Relaxed point defects in Zn2SiO4 (I-42d)

Each is one defect in a periodic cell, named by the atoms that it adds and removes. Nearby atoms may have rearranged, and its site needn't be the most stable one. Unless it was free, the lattice is the bulk crystal's, which may come from another functional.

One interstitial B atom (BO32Si8Zn16, charge +2, atomic moments summing to 0.6 μB), loosely relaxed in r2SCAN:
57
Lattice="0 7.0128 -6.4413 7.0128 0 -6.4413 -7.0128 0 -6.4413" pbc="T T T"
O 0.06 4.873 -16.865
Zn -1.043 5.245 -15.27
O -2.197 6.823 -15.27
Si 3.554 6.986 -14.537
O -0.156 1.408 -13.872
Zn 1.793 4.602 -13.755
O 0.141 5.627 -13.777
O 3.427 5.631 -13.646
O -3.736 5.762 -13.372
Si 0.036 6.977 -12.855
O 1.398 3.43 -12.253
Zn 4.565 5.155 -12.159
Zn 2.588 1.927 -12.085
O -1.332 3.572 -12.145
Zn -2.369 5.261 -12.068
O 5.483 6.947 -12.129
O -1.333 6.907 -11.972
O 1.021 0.379 -11.776
Si 0.072 3.601 -11.346
B 0.279 0.88 -10.72
O -3.372 2.083 -10.595
O -3.523 4.805 -10.572
O 3.442 4.889 -10.596
O 3.643 2.174 -10.505
Zn -2.009 0.768 -10.443
O 0.13 2.178 -10.377
O 0.148 4.871 -10.363
Zn 1.796 5.943 -10.421
Zn -5.216 5.624 -10.245
Si -3.422 3.439 -9.679
Si 3.541 3.565 -9.644
O 2.214 0.071 -9.056
Zn -5.912 1.779 -8.896
Zn -1.073 5.21 -8.871
O -2.071 6.896 -8.94
O -4.818 3.408 -8.812
O -2.056 3.525 -8.795
O 2.161 3.512 -8.758
O 4.852 3.673 -8.687
Zn 1.426 1.788 -8.472
Si -3.56 0.003 -7.951
O -0.032 1.314 -7.345
Zn -1.676 2.345 -7.294
O 0.131 5.683 -7.34
O 3.505 1.38 -7.236
Zn 5.188 2.441 -7.234
Zn 1.76 4.605 -7.194
O -3.396 1.403 -7.128
Si 6.846 0.045 -6.582
O -1.347 3.575 -5.804
O 1.367 3.383 -5.74
Zn 2.401 1.725 -5.608
O 1.394 0.07 -5.509
Si -0.015 3.483 -4.867
Zn -1.725 1.076 -4.013
O -0.108 2.158 -3.929
O 2.137 0.116 -2.468

One interstitial B atom (BO64Si16Zn32, charge +3), relaxed in r2SCAN:
113
Lattice="7.0128 -7.0128 6.4413 7.0128 7.0128 6.4413 -7.0128 -7.0128 6.4413" pbc="T T T"
Si 0.147 0.111 0.138
Zn 1.755 -1.408 2.402
B 1.748 1.265 2.417
O 0.016 -2.149 2.464
O 1.996 0.345 3.615
Zn -1.116 -1.691 4.024
O 2.145 -3.582 4.094
O -2.128 -3.36 4.135
Si 3.358 0.107 4.687
O -0.048 -5.644 5.481
O 0.1 -1.344 5.515
O -3.272 -5.676 5.637
Zn -1.629 -4.554 5.577
Zn 1.714 -2.452 5.639
O 3.266 -1.244 5.58
O 3.339 1.466 5.602
Zn 5.128 2.43 5.583
Zn 5.389 -4.579 5.678
O 3.708 -5.594 5.752
Si 0.006 -6.973 6.429
Si 6.909 0.052 6.408
Zn -4.615 -4.801 6.514
Si -0.043 -0.047 6.501
O 1.312 -3.595 7.149
O 5.632 3.629 7.058
Zn 2.411 -5.234 7.203
O -1.425 -3.49 7.232
Zn 4.584 -1.787 7.153
O -1.356 -7.039 7.339
O 1.383 -6.904 7.319
O 5.714 -3.538 7.332
O 5.529 -0.085 7.284
O 1.326 0.09 7.388
Zn 2.397 1.713 7.376
O 5.808 -6.991 7.475
O -5.504 -6.661 7.653
Si 6.964 3.479 8.001
Si -0.019 -3.517 8.1
Si 7.165 -3.461 8.075
O -4.014 -4.894 8.73
O 3.588 -4.886 8.728
O 3.417 -2.183 8.665
O -3.518 -9.159 8.798
O 3.397 -9.149 8.756
Zn -1.725 -5.839 8.81
O 3.627 2.168 8.772
Zn 1.758 -8.057 8.853
Zn 5.246 -5.84 8.905
Zn 1.758 -1.155 8.852
Zn 8.765 -1.005 8.851
Zn 5.256 1.058 8.855
O 6.884 2.139 8.933
O 0.114 -9.147 8.952
O -0.072 -4.883 8.991
O 7.517 -4.895 8.985
O 0.097 -2.181 9.041
O 7.182 -2.157 9.022
Si 3.533 -3.515 9.613
Si 10.365 -3.457 9.639
Si -3.455 -10.543 9.704
Si 3.524 -10.495 9.682
O -2.3 -6.986 10.238
O 4.891 -0.189 10.302
O 2.183 0.091 10.32
Zn -1.203 -8.669 10.351
O 4.865 -7.043 10.375
O 2.123 -6.906 10.395
O -2.206 -3.532 10.376
O 9.257 0.115 10.385
Zn 8.148 1.744 10.406
Zn 1.105 -5.226 10.52
O 4.935 -3.485 10.486
Zn -1.075 -1.776 10.542
Zn 5.966 -1.801 10.502
O 2.184 -10.646 10.636
O -2.123 -10.392 10.646
O 2.201 -3.588 10.564
O 9.149 -3.346 10.706
Zn 8.16 -4.812 11.239
Si 3.551 -0.043 11.209
Si 3.502 -6.978 11.282
Si 10.62 0.056 11.297
Zn 1.65 -9.178 11.87
O -0.059 -8.298 11.899
O -0.203 -5.597 11.955
O 7.11 -1.346 12.012
O 0.155 -12.559 12.106
O 3.406 -8.359 12.147
O 6.783 -5.68 12.073
Zn 5.14 -4.558 12.136
Zn 1.798 -2.447 12.074
O 0.244 -1.242 12.128
O 3.557 -5.645 12.226
O 3.412 -1.337 12.198
Zn 8.864 -2.161 12.285
O 10.573 -1.28 12.251
O 1.369 -10.363 13.448
O 8.337 -3.639 13.516
O 1.366 -3.587 13.613
O 5.638 -3.365 13.581
Zn 4.555 -8.818 13.653
Zn 2.377 -5.276 13.74
Zn 4.632 -1.694 13.683
O 5.629 -7.204 13.847
O 1.259 -6.9 13.761
Zn 11.724 -1.66 13.791
Si 7 -3.485 14.474
O 3.334 -9.171 15.127
O 3.637 -4.872 15.216
Zn 5.267 -5.951 15.286
O 6.899 -4.844 15.388
Zn 8.125 -5.294 16.797
O 4.984 -7.093 16.859

One interstitial B atom (BO64Si16Zn32, charge +1), relaxed in r2SCAN:
113
Lattice="7.0128 -7.0128 6.4413 7.0128 7.0128 6.4413 -7.0128 -7.0128 6.4413" pbc="T T T"
O 0.912 0.395 1.191
O 0.022 -2.139 2.484
Zn 1.711 -1.251 2.586
Si 3.502 -3.512 3.24
O 2.155 0.056 3.938
O 2.113 -3.557 4.112
O -2.201 -3.408 4.15
Zn -1.119 -1.778 4.058
Si 3.515 -0.05 4.853
O -0.129 -5.644 5.542
O 0.102 -1.388 5.54
Zn -1.766 -4.592 5.639
Zn 5.214 2.367 5.631
O 3.561 -5.594 5.715
Zn 5.224 -4.562 5.693
Zn 1.759 -2.434 5.694
O 3.533 1.339 5.729
O -3.448 -5.646 5.763
O 3.424 -1.392 5.776
Si -0.043 -6.994 6.461
Si -0.015 -0.047 6.473
Si 6.97 0.018 6.451
O 5.38 -7.225 7.048
O 5.623 3.557 7.124
Zn -4.522 -5.058 7.234
O 1.343 -3.633 7.165
O -1.372 -3.418 7.163
Zn 2.392 -5.283 7.253
O 5.725 -3.452 7.257
Zn 4.631 -1.779 7.278
Zn 2.389 1.716 7.307
O -1.397 -7.09 7.373
O 1.318 -6.915 7.368
O 5.617 -0.09 7.372
O 1.352 0.058 7.371
Si 7.168 -3.335 7.992
Si 6.967 3.486 8.045
Si -0.013 -3.522 8.074
B 7.088 -5.903 8.571
O 3.354 -9.195 8.723
O 3.418 -2.225 8.739
O -3.614 -9.167 8.756
O 3.595 -4.962 8.77
O -3.418 -4.828 8.813
Zn 8.836 -1 8.841
O 3.611 2.126 8.755
O 0.077 -9.179 8.948
Zn 1.729 -8.108 8.863
Zn 5.143 -6.18 8.88
Zn -1.775 -5.904 8.882
O 7.576 -4.679 8.935
Zn 1.784 -1.144 8.87
Zn 5.254 1.072 8.906
O -0.115 -4.873 8.988
O 0.115 -2.166 8.985
O 7.175 -2.058 8.973
O 6.874 2.162 8.998
Si 3.541 -3.581 9.649
Si 10.541 -3.463 9.729
O 2.142 0.099 10.348
O 9.166 0.168 10.345
Zn -1.11 -8.768 10.442
O 4.728 -7.251 10.427
O -2.156 -7.118 10.374
O 2.065 -6.965 10.434
O 4.827 -0.128 10.402
O 2.109 -10.64 10.527
Zn 1.077 -5.264 10.484
O 4.919 -3.454 10.535
Zn 5.908 -1.763 10.465
Zn -1.067 -1.746 10.477
Zn 8.089 1.78 10.49
O -2.169 -10.408 10.608
O 2.197 -3.653 10.585
O -2.115 -3.387 10.612
O 9.226 -3.547 10.689
Zn 8.348 -5.22 10.846
Si 3.467 0.001 11.298
Si 10.503 0.032 11.283
Si 3.424 -7.043 11.354
O -0.153 -12.661 11.924
Zn 1.697 -9.333 11.894
O 0.011 -8.368 12
O -0.141 -5.653 11.97
O 6.899 -5.697 12.003
O 0.213 -1.333 11.968
O 7.049 -1.337 11.988
Zn 5.247 -4.635 12.072
Zn 1.788 -2.486 12.083
Zn 8.69 -2.351 12.13
O 3.581 -5.655 12.206
O 10.318 -1.333 12.153
O 3.316 -8.357 12.307
O 3.324 -1.301 12.279
Si 13.818 -0.012 12.782
O 1.412 -10.474 13.424
O 1.327 -3.616 13.604
O 8.339 -3.647 13.564
O 5.634 -3.411 13.561
Zn 11.483 -1.9 13.601
Zn 4.58 -8.791 13.713
Zn 2.404 -5.246 13.717
Zn 4.607 -1.752 13.7
O 5.64 -7.148 13.815
O 1.317 -6.872 13.789
Si 6.985 -3.527 14.479
O 3.409 -9.145 15.241
O 3.608 -4.861 15.211
Zn 5.24 -5.943 15.313
O 6.879 -4.881 15.388
Si 10.493 -3.523 16.09
O 4.866 -7.122 16.838
Zn 8.082 -5.278 16.877
